Relaxed surfaces of CsGeS4Sc4 (R-3m)

Miller indices refer to the conventional cell with roughly a = 3.8 Å, c = 51.2 Å. A slab's termination, or an adsorbate's site, needn't be the most stable one. Unless it was free, the lattice is the bulk crystal's, which may come from another functional.

A (0001) slab (2 Cs, 2 Ge, 8 S and 8 Sc atoms), relaxed in r2SCAN:
20
Lattice="3.8033 0 0 0 6.5875 0 0 0 33.6155" pbc="T T F"
Cs 0 6.568 8.37
S 0 2.201 10.801
S 1.902 5.486 10.808
Sc 1.902 1.118 12.142
Sc 0 4.371 12.149
S 1.902 3.295 13.679
S 0 6.586 13.673
Sc 0 2.194 15.289
Sc 1.902 5.492 15.29
Ge 1.902 1.098 16.808
Ge 0 4.392 16.808
Sc 0 0.002 18.326
Sc 1.902 3.292 18.326
S 0 2.197 19.943
S 1.902 5.488 19.937
Sc 1.902 1.078 21.474
Sc 0 4.412 21.467
S 1.902 3.298 22.807
S 0 6.582 22.815
Cs 0 2.215 25.245
